Relaxed structures: amorphous Si73B19Al8 oxide

A learned potential made each cell by melting and quenching, and DFT then relaxed it at 0 K.

A cell of the glass, with its volume free (Al3B7O67Si26), relaxed in r2SCAN+rVV10:
103
Lattice="11.2889 0 0 0 11.2889 0 0 0 11.2889" pbc="T T T"
O 7.124 4.317 0.093
Si 1.863 3.784 0.354
O 5.786 9.69 0.389
Si 2.453 9.517 0.479
B 11.213 9.146 0.68
O 1.17 8.578 0.775
O 1.948 10.974 1.02
Si 2.725 1.094 1.14
O 1.729 2.374 1.151
O 6.775 7.428 1.168
O 3.715 9.015 1.342
O 1.633 5.034 1.359
Si 7.752 1.335 1.485
B 4.933 9.632 1.453
Si 7.834 4.296 1.563
O 8.896 5.496 1.637
O 10.448 9.396 1.77
O 8.354 2.806 1.862
O 8.745 0.167 1.976
O 6.303 1.31 2.176
Al 7.697 6.584 2.337
O 3.704 1.093 2.427
O 3.902 4.601 2.434
O 5.244 10.241 2.628
O 6.728 4.989 2.653
Si 2.508 5.321 2.705
Si 9.83 10.529 2.745
Si 5.132 0.526 2.962
O 2.714 6.939 3.009
O 11.065 0.137 3.297
Al 5.192 4.762 3.576
O 8.114 7.361 3.761
O 0.804 2.447 3.993
O 9.149 9.758 3.989
O 1.795 4.828 4.108
Si 11.055 1.283 4.441
Si 3.553 7.278 4.353
O 5.359 0.721 4.539
O 5.258 3.362 4.518
O 9.499 1.781 4.555
O 4.623 6.125 4.584
O 10.647 7.608 4.584
Si 9.116 8.249 4.597
O 4.261 8.676 4.868
Si 1.318 3.584 5.025
Si 5.662 2.094 5.361
O 2.157 7.82 5.4
O 2.468 10.62 5.603
Si 0.444 7.882 5.737
O 7.207 2.233 5.774
O 0.169 0.887 5.944
Si 3.168 9.255 5.928
Si 8.73 1.833 5.98
O 0.06 4.013 5.962
O 2.452 3.048 6.053
O 8.581 8.277 6.127
O 0.228 9.318 6.337
Al 1.012 10.854 6.606
O 8.759 0.384 6.703
O 4.787 1.982 6.719
O 9.441 2.952 6.919
O 0.323 6.71 6.861
B 7.448 8.416 6.875
B 10.66 3.517 7.021
Si 3.58 2.922 7.197
O 6.746 7.321 7.294
O 7.05 9.661 7.297
O 4.187 4.408 7.517
O 3.383 9.052 7.525
Si 8.015 10.84 7.853
B 3.65 5.522 8.053
O 2.274 5.58 8.247
O 11.191 3.613 8.301
Si 1.083 6.65 8.269
O 1.488 10.729 8.28
O 4.406 6.589 8.397
O 3.084 2.315 8.625
Si 6 6.793 8.626
O 7.076 0.528 8.729
Si 2.3 9.439 8.738
O 9.184 10.118 8.727
O 1.385 8.069 8.882
O 6.627 5.349 8.987
O 7.871 3.006 9.271
O 11.259 5.817 9.277
O 9.607 7.548 9.308
B 0.195 4.302 9.381
B 9.882 6.261 9.505
Si 6.958 1.749 9.766
O 5.462 2.376 9.818
O 9.103 5.233 9.831
Si 7.641 4.486 9.864
O 6.186 7.803 9.857
Si 9.423 9.078 9.915
Si 3.87 2.401 10.052
O 2.929 9.582 10.215
O 0.665 3.874 10.536
O 10.765 9.442 10.706
O 3.27 3.744 10.8
O 8.197 9.053 10.938
O 3.58 1.165 11.044
O 7.526 1.217 11.179
Si 6.726 8.449 11.238

A cell of the glass, with its volume free (Al3B7O67Si26), relaxed in r2SCAN+rVV10:
103
Lattice="11.2491 0 0 0 11.2491 0 0 0 11.2491" pbc="T T T"
O 6.84 1.856 0.006
O 7.171 8.319 0.021
Si 3.396 1.988 0.104
Si 2.976 5.019 0.095
O 8.325 6.178 0.076
O 2.062 1.101 0.221
O 9.155 1.298 0.181
O 2.063 8.734 0.252
O 3.003 3.488 0.587
B 7.52 7.158 0.65
Si 9.566 11.017 0.552
O 11.156 11.067 0.809
O 4.515 1.361 1.092
O 4.252 9.131 1.061
O 10.311 4.771 1.223
O 3.272 6.024 1.317
Si 6.091 1.392 1.385
Si 1.235 0.464 1.464
Si 2.745 9.158 1.727
O 7.064 7 1.916
O 6.656 11.239 1.925
O 8.914 10.562 1.964
O 2.115 10.556 2.187
O 0.854 6.309 2.402
O 6.476 2.458 2.53
O 1.003 1.597 2.621
O 7.602 4.499 2.648
Si 10.712 5.525 2.613
Si 2.45 6.493 2.644
B 7.811 11.007 2.639
B 6.435 3.789 2.774
O 2.632 8.076 2.91
Si 7.831 6.075 3.001
O 9.414 6.444 2.955
O 5.262 4.4 3.106
O 2.992 3.045 3.706
O 10.964 4.546 3.844
O 3.103 5.657 3.847
O 7.895 0.028 3.969
Si 1.752 2.018 4.009
Si 3.957 4.306 4.054
O 7.176 6.339 4.422
O 2.356 0.662 4.648
O 7.261 8.982 4.81
O 0.778 2.685 5.119
O 4.413 10.334 5.189
Si 0.205 4.204 5.347
Si 6.713 7.566 5.335
O 5.093 7.68 5.3
Si 7.873 10.39 5.318
O 4.524 4.2 5.59
Si 3.486 0.308 5.727
O 1.471 5.16 5.85
O 9.34 10.049 5.912
Si 4.346 8.908 6.024
O 4.262 1.664 6.085
O 2.759 8.557 6.189
O 0.589 10.08 6.274
O 10.272 4.399 6.386
O 7.103 11.144 6.498
Si 4.2 3.127 6.759
O 7.313 7.272 6.772
Si 1.922 9.642 7.049
Si 10.438 10.328 7.033
O 2.842 10.996 7.145
Si 2.18 5.073 7.306
O 2.761 3.551 7.401
O 4.995 9.149 7.477
O 10.344 0.533 7.704
O 3.389 6.073 7.796
O 5.207 3.011 8.036
Al 9.778 4.356 8.044
Al 7.185 0.32 8.142
O 8.316 5.262 8.202
Si 7.47 6.609 8.219
O 10.419 9.196 8.235
B 9.658 1.574 8.321
O 0.906 5.325 8.299
O 10.222 2.768 8.522
O 1.526 8.98 8.486
O 5.491 0.728 8.577
O 8.362 1.367 8.728
O 5.952 6.318 8.759
B 0.245 8.57 8.8
Al 5.079 10.22 8.799
B 4.899 1.955 8.877
O 8.235 7.802 9.047
Si 4.386 6.305 9.091
O 6.893 10.087 9.23
O 0.086 7.485 9.628
Si 0.459 5.929 9.727
O 3.98 2.055 9.852
O 10.285 5.106 9.897
O 4.009 7.653 9.897
Si 7.915 9.041 10.021
O 3.857 10.216 9.962
O 4.062 5.118 10.154
O 9.126 9.963 10.623
O 1.503 5.476 10.83
Si 3.56 8.9 10.809
O 8.473 3.533 10.958
B 8.176 2.209 11.16
Si 9.288 4.879 11.225

A cell of the glass, with its volume free (Al3B7O67Si26), relaxed in r2SCAN+rVV10:
103
Lattice="11.568 0 0 0 11.568 0 0 0 11.568" pbc="T T T"
O 1.766 1.352 0.233
O 5.031 9.365 0.337
O 9.934 10.349 0.294
Si 11.453 10.697 0.628
O 3.393 7.265 0.7
Si 8.415 10.152 0.774
O 5.705 0.275 0.947
Si 9.417 4.665 1.017
Si 0.812 4.155 1.135
Si 3.506 5.692 1.114
O 8.717 6.119 1.115
B 0.947 1.556 1.304
O 0.626 9.456 1.324
O 8.171 8.682 1.376
O 10.951 4.822 1.509
O 2.055 5.114 1.505
O 0.037 0.509 1.689
O 8.142 11.353 1.831
O 8.678 3.531 1.897
O 0.878 2.72 1.97
Si 7.938 7.22 1.993
O 6.364 6.828 2.068
Si 6.679 0.372 2.246
O 4.433 5.506 2.417
B 5.784 5.641 2.467
O 6.74 1.904 2.708
O 6.516 4.584 2.876
Si 0.344 9.109 2.912
Si 7.49 3.322 2.974
O 11.154 7.682 3.1
O 6.129 10.871 3.316
O 10.912 10.241 3.433
O 8.529 7.223 3.496
Al 10.992 0.385 3.585
O 1.795 9.085 3.608
O 4.422 8.82 3.896
O 9.555 1.191 4.041
Si 9.994 7.256 4.145
O 2.72 6.737 4.353
Si 2.958 8.354 4.441
Si 5.26 10.113 4.419
O 8.068 3.325 4.465
O 0.721 0.867 4.592
O 10.315 5.761 4.704
O 4.176 11.183 4.955
Si 8.945 2.152 5.166
O 1.102 4.568 5.323
O 9.994 8.257 5.415
Si 2.132 5.876 5.592
O 6.276 9.685 5.601
Si 11.383 5.456 5.857
Si 1.364 0.656 6.023
O 2.891 8.717 6.024
O 2.798 1.448 6.128
O 5.562 1.545 6.11
O 10.048 2.879 6.081
Si 4.194 0.663 6.187
O 7.953 1.368 6.191
O 0.827 6.707 6.253
O 1.541 10.644 6.343
O 3.343 5.516 6.577
B 6.745 1.202 6.755
O 7.713 7.733 6.835
Si 9.24 8.419 6.821
B 2.162 9.546 6.849
Si 7.065 9.251 6.929
O 8.6 9.915 7.042
O 0.466 1.285 7.232
O 10.475 5.195 7.264
O 4.23 11.363 7.571
Al 9.95 3.436 7.672
O 6.682 0.576 7.984
O 10.217 7.819 7.969
Si 3.248 5.518 8.203
O 2.09 9.256 8.176
O 6.124 9.59 8.201
B 0.588 1.846 8.438
Si 5.541 11.095 8.476
O 8.536 3.528 8.639
Si 10.27 6.336 8.59
O 11.392 3.021 8.679
O 2.174 4.447 8.673
O 2.791 7.004 8.654
O 4.715 5.195 8.812
B 2.735 8.326 8.948
O 8.817 6.031 9.215
O 1.382 1.38 9.445
O 11.461 5.899 9.527
Al 0.737 4.371 9.588
Si 8.281 4.6 9.815
O 5.16 11.261 10.019
O 3.319 8.791 10.093
Si 5.304 5.489 10.287
O 6.766 4.793 10.359
O 5.381 7.102 10.542
B 1.26 0.776 10.649
O 0.537 11.19 10.8
O 9.268 4.19 11.044
O 7.366 10.341 11.119
O 0.839 3.791 11.167
Si 4.283 8.116 11.208
O 4.272 4.933 11.436
Si 5.791 10.694 11.383

A cell of the glass, with its volume free (Al2B6O64Si26), relaxed in r2SCAN+rVV10:
98
Lattice="11.241 0 0 0 11.241 0 0 0 11.241" pbc="T T T"
O 10.092 6.105 0.08
O 9.778 3.401 0.158
B 9.754 7.443 0.155
B 0.975 1.175 0.311
O 1.596 2.428 0.318
O 5.644 7.744 0.332
O 4.507 1.849 0.373
O 5.188 5.133 0.449
Si 6.331 6.278 0.393
O 2.542 4.934 0.483
O 4.414 10.329 0.549
O 10.882 1.067 0.609
O 8.257 1.186 0.798
O 6.918 9.96 0.904
Si 9.641 2.021 0.999
Si 5.513 9.166 1.063
O 8.95 7.799 1.192
Si 1.931 3.686 1.297
Al 4.596 0.645 1.593
Si 7.464 0.061 1.702
O 7.318 6.15 1.686
O 0.573 4.107 2.101
B 8.425 6.872 2.064
O 6.133 0.665 2.356
O 3.154 0.537 2.511
O 2.973 3.193 2.451
O 4.935 8.739 2.512
O 9.778 2.478 2.558
O 8.53 10.696 2.726
Si 11.142 3.073 3.18
Si 2.608 1.815 3.269
O 8.993 6.755 3.303
O 0.98 1.858 3.444
O 4.496 6.574 3.617
B 4.709 7.96 3.603
B 9.226 10.52 3.858
O 9.543 9.252 4.27
Si 8.862 7.813 4.524
O 9.606 0.379 4.575
O 10.878 3.806 4.591
O 3.368 1.87 4.686
O 7.267 7.986 4.684
O 4.792 8.614 4.825
Si 4.276 5.87 5.126
O 4.218 4.259 5.412
O 2.838 6.475 5.578
Si 6.014 7.972 5.693
Si 3.327 2.962 5.856
O 9.5 7.243 5.892
Si 0.203 3.354 6.04
O 5.533 6.44 6.008
Si 10.16 0.479 6.084
O 1.814 3.441 6.096
O 11.207 10.522 6.281
O 10.911 1.874 6.373
O 1.449 8.469 6.678
Si 2.376 7.175 6.948
O 6.453 8.871 6.933
O 8.903 0.324 7.078
O 10.934 4.385 7.15
O 3.768 2.054 7.16
Si 1.03 9.903 7.298
O 2.214 11.015 7.443
Si 9.25 7.259 7.483
O 4.779 10.793 7.486
O 3.675 7.734 7.719
Si 3.572 0.562 7.768
O 7.919 6.361 7.772
O 1.723 6.011 7.868
O 9.143 8.744 8.137
Si 5.903 9.801 8.118
Si 0.285 5.401 8.25
O 10.536 6.672 8.252
Si 8.365 0.374 8.6
O 6.768 3.996 8.586
O 0.35 9.677 8.744
O 7.024 10.742 8.745
O 8.079 1.957 8.889
B 6.904 2.665 8.92
Si 7.672 5.286 8.957
O 5.785 1.984 9.289
O 9.083 4.662 9.348
Si 3.934 7.965 9.301
O 5.344 8.81 9.271
Si 10.092 9.419 9.299
O 3.543 0.834 9.442
O 9.446 10.895 9.582
O 0.337 4.676 9.712
O 3.865 3.714 9.84
O 3.839 6.467 9.939
O 2.89 9.01 9.931
Si 4.408 2.198 10.089
O 7.111 6.101 10.232
Si 10.16 4.694 10.533
O 10.184 8.416 10.549
Al 3.037 10.57 10.634
Si 3.842 5.073 10.768
O 1.646 0.062 11.238

A cell of the glass, with its volume free (Al3B7O65Si25), relaxed in r2SCAN+rVV10:
100
Lattice="11.3403 0 0 0 11.3403 0 0 0 11.3403" pbc="T T T"
O 1.299 2.466 0.036
O 4.766 2.821 0.177
O 9.23 5.614 0.16
O 1.694 7.21 0.186
B 10.48 9.573 0.199
O 7.19 3.868 0.371
O 4.577 7.709 0.402
O 9.844 10.605 0.831
Si 5.636 6.602 0.934
Si 4.303 9.266 0.852
B 0.923 3.35 1.034
O 10.989 3.858 1.012
Si 8.209 10.458 0.99
Si 5.828 3.666 1.224
O 5.074 5.106 1.315
B 1.304 6.628 1.349
Si 10.188 5.227 1.393
O 7.541 0.428 1.561
O 11.303 6.382 1.608
O 2.867 9.372 1.587
O 5.445 9.652 1.923
O 1.847 3.725 1.966
O 8.002 9.198 2.002
O 2.284 6.249 2.207
O 6.331 7.185 2.277
O 6.129 2.73 2.449
Si 6.593 8.746 2.629
Al 7.505 1.674 2.701
O 9.185 5.042 2.664
O 0.529 9.923 2.788
O 9.023 2.459 2.949
Si 2.133 9.951 2.895
Si 2.193 4.881 3.106
O 2.702 0.082 3.292
Si 9.024 3.831 3.77
O 3.499 4.656 3.967
O 0.969 5.123 4.142
O 2.512 9.012 4.227
O 6.55 9.012 4.193
Al 11.073 10.421 4.242
O 9.378 10.739 4.303
O 7.284 1.225 4.524
B 11.043 5.219 4.556
Si 2.241 0.778 4.725
O 2.354 2.346 4.676
O 7.666 3.817 4.71
O 10.291 4.091 4.744
O 10.473 6.47 4.787
O 0.777 0.172 5.062
Al 3.559 3.455 5.236
Si 8.404 0.172 5.298
O 5.183 2.85 5.293
O 0.37 8.843 5.289
Si 6.722 2.664 5.383
B 1.813 9.013 5.381
Si 6.44 9.293 5.759
O 3.27 0.266 5.908
Si 10.875 7.545 5.902
O 7.441 10.521 6.139
O 4.949 9.607 6.199
O 9.286 1.112 6.283
O 6.928 7.968 6.531
O 9.589 8.255 6.568
O 2.359 9.236 6.6
Si 3.62 10.301 6.76
O 7.149 2.356 6.934
O 3.071 3.884 6.88
O 0.497 6.747 6.918
O 8.478 6.037 7.283
Si 8.278 7.635 7.314
Si 8.68 2.101 7.425
O 9.406 3.536 7.456
Si 9.11 4.904 8.24
Si 2.423 3.884 8.298
O 3.872 10.676 8.311
Si 0.497 6.264 8.465
O 1.771 5.303 8.726
O 1.492 2.639 8.75
O 10.518 5.414 8.82
O 8.169 8.27 8.799
O 8.875 1.386 8.855
O 9.616 10.502 9.132
B 9.861 0.504 9.249
O 0.445 7.609 9.324
O 8.02 4.673 9.406
O 3.698 3.749 9.453
O 11.054 0.967 9.727
O 2.445 9.112 9.78
Si 3.229 10.519 9.781
Si 8.718 9.344 9.856
Si 1.156 1.627 9.995
O 2.309 0.485 10.06
B 4.173 3.264 10.498
Si 1.233 8.36 10.508
O 7.623 10.069 10.827
Si 7.809 5.152 10.925
O 9.715 8.592 10.906
O 4.339 10.323 10.955
O 6.722 6.351 11.078
O 0.47 9.537 11.324

A cell of the glass, with its volume free (Al3B7O67Si26), relaxed in r2SCAN+rVV10:
103
Lattice="11.5027 0 0 0 11.5027 0 0 0 11.5027" pbc="T T T"
B 9.312 5.274 0.134
Si 0.794 7.117 0.18
Si 6.014 5.22 0.265
O 6.974 1.776 0.376
O 5.012 8.512 0.444
Si 2.872 5.031 0.489
Al 2.531 2.055 0.558
O 4.447 4.997 0.614
O 2.181 6.464 0.777
Si 7.211 0.277 0.929
O 9.486 4.385 1.058
O 5.846 10.921 1.067
O 9.554 9.189 1.316
O 11.171 7.03 1.361
O 2.315 3.756 1.463
Si 4.926 9.674 1.559
O 6.699 5.442 1.72
O 3.06 0.967 1.784
O 3.397 10.1 1.795
B 2.599 11.213 1.888
Si 10.001 7.877 2.118
O 1.246 10.993 2.131
O 8.704 6.948 2.31
O 7.837 0.289 2.415
Al 9.877 3.91 2.644
Si 7.568 6.023 2.937
O 5.473 8.937 2.896
O 0.053 3.971 2.956
Si 1.645 4.063 2.982
O 10.4 0.153 3.165
O 9.066 2.428 3.2
O 2.224 5.515 3.304
Si 8.957 0.781 3.436
Si 0.462 11.394 3.471
O 10.445 8.299 3.6
O 8.463 4.791 3.655
O 2.43 3.061 3.939
O 6.597 6.783 3.984
Si 5.4 7.898 4.131
O 1.082 1.168 4.222
O 3.98 7.135 4.298
O 1.329 7.624 4.402
Si 2.502 6.531 4.529
O 0.614 10.149 4.473
Al 8.272 3.292 4.646
Si 0.103 8.64 4.646
B 2.078 1.986 4.675
O 8.381 0.515 4.93
O 6.782 2.539 5
O 5.793 0.004 5.288
O 5.625 8.837 5.425
O 3.387 10.409 5.404
Si 6.98 1.058 5.629
O 9.596 3.018 5.664
Si 4.945 10.248 5.847
O 2.656 1.863 5.9
O 2.345 5.706 5.934
O 11.046 8.587 6.165
O 11.477 4.544 6.303
B 2.369 10.182 6.318
O 2.099 8.889 6.701
Si 10.708 3.168 6.787
O 1.639 11.173 6.909
O 0.31 1.98 7.008
Si 1.142 5.424 6.994
Si 1.768 1.269 7.128
O 7.137 1.167 7.238
Si 0.663 8.415 7.336
O 4.857 10.237 7.443
O 0.688 6.837 7.597
O 9.887 3.23 8.182
B 6.327 0.912 8.307
O 1.438 4.574 8.339
O 2.544 1.518 8.521
O 5.217 1.676 8.589
O 0.414 9.216 8.674
Si 5.254 10.301 8.994
O 6.572 11.272 9.059
Si 3.866 1.244 9.451
O 5.575 8.805 9.475
Si 10.08 2.775 9.715
O 4.045 11.117 9.726
O 10.721 1.302 9.89
Si 0.924 4.761 9.861
Si 0.11 9.626 10.188
O 11.171 3.846 10.286
O 10.005 9.471 10.3
O 8.641 2.767 10.447
O 0.483 6.24 10.359
O 0.673 11.083 10.541
O 2.319 4.427 10.617
B 0.292 0.895 10.66
O 3.721 2.046 10.812
O 9.072 6.124 10.791
O 6.084 6.478 10.76
Si 6.098 8.086 10.828
B 7.457 2.819 11.13
O 6.703 3.957 11.068
O 0.905 8.646 11.22
O 7.585 8.597 11.163
Si 8.847 9.56 11.402
O 0.945 1.726 11.489
O 8.301 11.073 11.477
